Relaxed structures: In(101) on Li2SiO3(100) (lithium metasilicate structure)

The metal film is strained to fit the substrate, and the learned potential PET-MAD placed it. DFT then relaxed the substrate's upper half and the film's two nearest planes, with the rest of the film rigid.

The strained film alone (40 In atoms), relaxed in r2SCAN+rVV10:
40
Lattice="0 -9.3009 0 10.6788 -4.6505 0 0 0 29.4787" pbc="T T F"
In 9.337 -9.139 15.768
In 6.742 -7.434 15.983
In 0.639 -6.789 15.984
In 6.922 -10.979 16.113
In 3.84 -10.359 16.116
In 3.661 -7.256 16.064
In 4.828 -4.245 16.116
In 1.645 -3.516 16.11
In 8.144 -4.612 16.177
In 0.552 -0.559 16.155
In 5.713 -9.322 18.594
In 2.448 -8.921 18.645
In 9.951 -13.019 18.67
In 8.888 -9.85 18.683
In 7.834 -6.581 18.702
In 4.642 -6.117 18.723
In 1.46 -5.611 18.681
In 6.671 -3.389 18.724
In 3.484 -2.832 18.712
In 0.203 -2.444 18.66
In 8.577 -11.734 21.18
In 5.374 -11.269 21.18
In 7.509 -8.478 21.18
In 4.306 -8.013 21.18
In 1.102 -7.548 21.18
In 9.645 -5.688 21.18
In 6.441 -5.223 21.18
In 3.238 -4.758 21.18
In 0.034 -4.293 21.18
In 2.17 -1.503 21.18
In 10.392 -10.763 23.879
In 7.188 -10.298 23.879
In 3.984 -9.833 23.879
In 0.781 -9.368 23.879
In 9.324 -7.507 23.879
In 6.12 -7.043 23.879
In 2.916 -6.577 23.879
In 8.256 -4.252 23.879
In 5.052 -3.787 23.879
In 1.849 -3.322 23.879

The substrate's slab alone (32 Li, 48 O and 16 Si atoms), relaxed in r2SCAN+rVV10:
96
Lattice="0 -9.3009 0 10.6788 -4.6505 0 0 0 29.4787" pbc="T T F"
Li 6.141 -11.646 5.5
Li 4.538 -9.321 5.5
Li 9.878 -9.321 5.5
Li 0.801 -6.996 5.5
Li 6.141 -6.996 5.5
Li 4.538 -4.671 5.5
Li 9.878 -4.671 5.5
Li 0.801 -2.345 5.5
O 4.352 -11.188 5.651
O 9.691 -11.188 5.651
O 0.988 -8.863 5.651
O 6.327 -8.863 5.651
O 4.352 -6.537 5.651
O 9.691 -6.537 5.651
O 0.988 -4.212 5.651
O 6.327 -4.212 5.651
Si 8.936 -11.593 6.989
O 7.385 -10.925 6.983
Si 1.743 -9.268 6.988
Si 7.082 -9.268 6.988
O 3.294 -8.6 6.983
O 8.633 -8.6 6.983
Si 3.597 -6.943 6.989
Si 8.936 -6.943 6.989
O 2.046 -6.275 6.983
O 7.385 -6.275 6.983
Si 1.743 -4.618 6.988
Si 7.082 -4.618 6.988
O 3.294 -3.95 6.983
O 8.633 -3.95 6.983
Si 3.597 -2.292 6.989
O 2.046 -1.625 6.983
O 9.667 -11.215 8.359
O 1.012 -8.89 8.359
O 6.351 -8.89 8.359
O 4.328 -6.565 8.359
O 9.667 -6.565 8.359
O 1.012 -4.24 8.359
O 6.351 -4.24 8.359
O 4.328 -1.914 8.359
Li 6.178 -11.621 8.622
Li 4.501 -9.295 8.622
Li 9.841 -9.295 8.622
Li 0.838 -6.97 8.622
Li 6.178 -6.97 8.622
Li 4.501 -4.645 8.622
Li 9.841 -4.645 8.622
Li 0.838 -2.32 8.622
Li 8.843 -11.617 10.038
Li 1.836 -9.291 10.038
Li 7.175 -9.291 10.038
Li 3.504 -6.966 10.038
Li 8.843 -6.966 10.038
Li 1.836 -4.641 10.038
Li 7.175 -4.641 10.038
Li 3.504 -2.316 10.038
O 6.982 -11.217 10.306
O 3.698 -8.892 10.306
O 9.038 -8.892 10.306
O 1.642 -6.567 10.306
O 6.982 -6.566 10.306
O 3.698 -4.241 10.306
O 9.038 -4.241 10.306
O 1.642 -1.916 10.306
Si 6.263 -11.594 11.683
O 4.712 -10.927 11.693
O 10.052 -10.927 11.693
Si 4.416 -9.268 11.683
Si 9.755 -9.268 11.683
O 0.628 -8.601 11.694
O 5.967 -8.601 11.694
Si 0.924 -6.943 11.683
Si 6.263 -6.943 11.683
O 4.712 -6.276 11.694
O 10.052 -6.276 11.693
Si 4.416 -4.618 11.683
Si 9.755 -4.618 11.683
O 0.628 -3.951 11.694
O 5.967 -3.951 11.694
Si 0.924 -2.293 11.683
O 7.023 -11.185 13.017
O 3.656 -8.86 13.016
O 8.995 -8.86 13.016
O 1.684 -6.534 13.017
O 7.023 -6.534 13.017
O 3.656 -4.209 13.016
O 8.995 -4.209 13.016
O 1.684 -1.884 13.017
Li 8.81 -11.644 13.169
Li 1.869 -9.319 13.17
Li 7.208 -9.319 13.17
Li 3.47 -6.993 13.169
Li 8.81 -6.993 13.169
Li 1.869 -4.668 13.17
Li 7.208 -4.668 13.17
Li 3.47 -2.343 13.169

The strained film alone (40 In atoms), relaxed in r2SCAN+rVV10:
40
Lattice="0 -9.3009 0 10.6788 -4.6505 0 0 0 29.4787" pbc="T T F"
In 9.835 -11.614 15.666
In 6.631 -11.149 15.666
In 3.428 -10.684 15.666
In 8.767 -8.359 15.666
In 5.564 -7.894 15.666
In 2.36 -7.429 15.666
In 7.699 -5.103 15.666
In 4.496 -4.638 15.666
In 1.292 -4.173 15.666
In 0.224 -0.918 15.666
In 8.387 -10.237 18.255
In 5.184 -9.772 18.255
In 1.98 -9.307 18.255
In 10.523 -7.447 18.255
In 7.32 -6.982 18.255
In 4.116 -6.517 18.255
In 0.912 -6.052 18.255
In 9.455 -4.192 18.255
In 6.252 -3.727 18.255
In 3.048 -3.262 18.255
In 8.118 -12.069 20.752
In 10.254 -9.279 20.752
In 7.05 -8.814 20.752
In 3.846 -8.349 20.752
In 0.643 -7.884 20.752
In 9.186 -6.023 20.752
In 5.982 -5.558 20.752
In 2.778 -5.093 20.752
In 4.914 -2.303 20.752
In 1.71 -1.838 20.752
In 9.932 -11.098 23.451
In 6.729 -10.633 23.451
In 3.525 -10.168 23.451
In 8.864 -7.843 23.451
In 5.661 -7.378 23.451
In 2.457 -6.913 23.451
In 7.796 -4.588 23.451
In 4.593 -4.122 23.451
In 1.389 -3.657 23.451
In 0.321 -0.402 23.451
